Relaxed crystal structures

NaBa2NbO4(O2) (Imm2), relaxed in r2SCAN:
{"group": "Imm2", "cell": {"a": 8.848, "b": 5.813, "c": 6.177}, "sites": [["Ba", "4c", 0.2587, 0, 0.5], ["Na", "2b", 0, 0.5, 0.5466], ["Nb", "2a", 0, 0, 0.9999], ["O", "4c", 0.2224, 0, 0.04], ["O", "4d", 0, 0.1296, 0.3329], ["O", "4d", 0, 0.2617, 0.8309]]}

Na2Ba2ZrO5 (P4/mmm), relaxed in r2SCAN:
{"group": "P4/mmm", "cell": {"a": 4.268, "c": 8.955}, "sites": [["Zr", "1a", 0, 0, 0], ["Ba", "2h", 0.5, 0.5, 0.2092], ["Na", "2e", 0, 0.5, 0.5], ["O", "2f", 0, 0.5, 0], ["O", "2g", 0, 0, 0.2359], ["O", "1d", 0.5, 0.5, 0.5]]}

NaBa2ScO4 (P4/mmm), relaxed in r2SCAN:
{"group": "P4/mmm", "cell": {"a": 4.12, "c": 8.806}, "sites": [["Sc", "1a", 0, 0, 0], ["Ba", "2h", 0.5, 0.5, 0.2061], ["Na", "1b", 0, 0, 0.5], ["O", "2f", 0, 0.5, 0], ["O", "2g", 0, 0, 0.2553]]}

Na2Ba2SnO5 (P4/mmm), relaxed in r2SCAN:
{"group": "P4/mmm", "cell": {"a": 4.255, "c": 8.896}, "sites": [["Sn", "1a", 0, 0, 0], ["Ba", "2h", 0.5, 0.5, 0.2053], ["Na", "2e", 0, 0.5, 0.5], ["O", "2f", 0, 0.5, 0], ["O", "2g", 0, 0, 0.2326], ["O", "1d", 0.5, 0.5, 0.5]]}

Na2Ba2SnO5 (P-4m2), relaxed in r2SCAN:
{"group": "P-4m2", "cell": {"a": 4.231, "c": 9.018}, "sites": [["Sn", "1a", 0, 0, 0], ["Ba", "2f", 0.5, 0.5, 0.2048], ["Na", "2g", 0, 0.5, 0.4616], ["O", "2g", 0, 0.5, 0.0013], ["O", "2e", 0, 0, 0.2294], ["O", "1c", 0.5, 0.5, 0.5]]}

NaBa2NbO4(O2) (Amm2), relaxed in r2SCAN:
{"group": "Amm2", "cell": {"a": 9.248, "b": 5.699, "c": 5.847}, "sites": [["Nb", "2a", 0, 0, 0.022], ["Ba", "4c", 0.236, 0, 0.5106], ["Na", "2b", 0.5, 0, 0.001], ["O", "4d", 0, 0.2486, 0.2443], ["O", "4c", 0.2097, 0, 0.9872], ["O", "2b", 0.5, 0, 0.3749], ["O", "2b", 0.5, 0, 0.6271]]}

NaBa2LuO2(O2)2 (C2), relaxed in r2SCAN:
{"group": "C2", "cell": {"a": 6.172, "b": 6.11, "c": 8.408, "beta": 102.17}, "sites": [["Lu", "2a", 0, 0, 0], ["Na", "2b", 0, 0.8974, 0.5], ["Ba", "4c", 0.0373, 0.4788, 0.2338], ["O", "4c", 0.2523, 0.254, 0.0114], ["O", "4c", 0.0899, 1.0076, 0.274], ["O", "4c", 0.2426, 0.129, 0.406]]}

NaBa2InO2(O2)2 (C2), relaxed in r2SCAN:
{"group": "C2", "cell": {"a": 6, "b": 5.961, "c": 8.666, "beta": 101.77}, "sites": [["In", "2a", 0, 0, 0], ["Na", "2b", 0, 0.8883, 0.5], ["Ba", "4c", 0.0435, 0.4813, 0.2291], ["O", "4c", 0.2529, 0.2514, 0.0082], ["O", "4c", 0.0744, -0.0079, 0.2702], ["O", "4c", 0.2363, 0.1205, 0.394]]}

NaBa2ScO2(O2)2 (C2), relaxed in r2SCAN:
{"group": "C2", "cell": {"a": 5.936, "b": 5.901, "c": 8.564, "beta": 101.88}, "sites": [["Sc", "2a", 0, 0, 0], ["Na", "2b", 0, 0.8868, 0.5], ["Ba", "4c", 0.0479, 0.4846, 0.2271], ["O", "4c", 0.253, 0.2517, 0.0092], ["O", "4c", 0.0731, -0.0044, 0.2631], ["O", "4c", 0.2346, 0.117, 0.3933]]}

NaBa2OsO6 (Fm-3m), relaxed in r2SCAN:
{"group": "Fm-3m", "cell": {"a": 8.277}, "sites": [["Ba", "8c", 0.25, 0.25, 0.25], ["Na", "4b", 0.5, 0.5, 0.5], ["Os", "4a", 0, 0, 0], ["O", "24e", 0.2272, 0, 0]]}
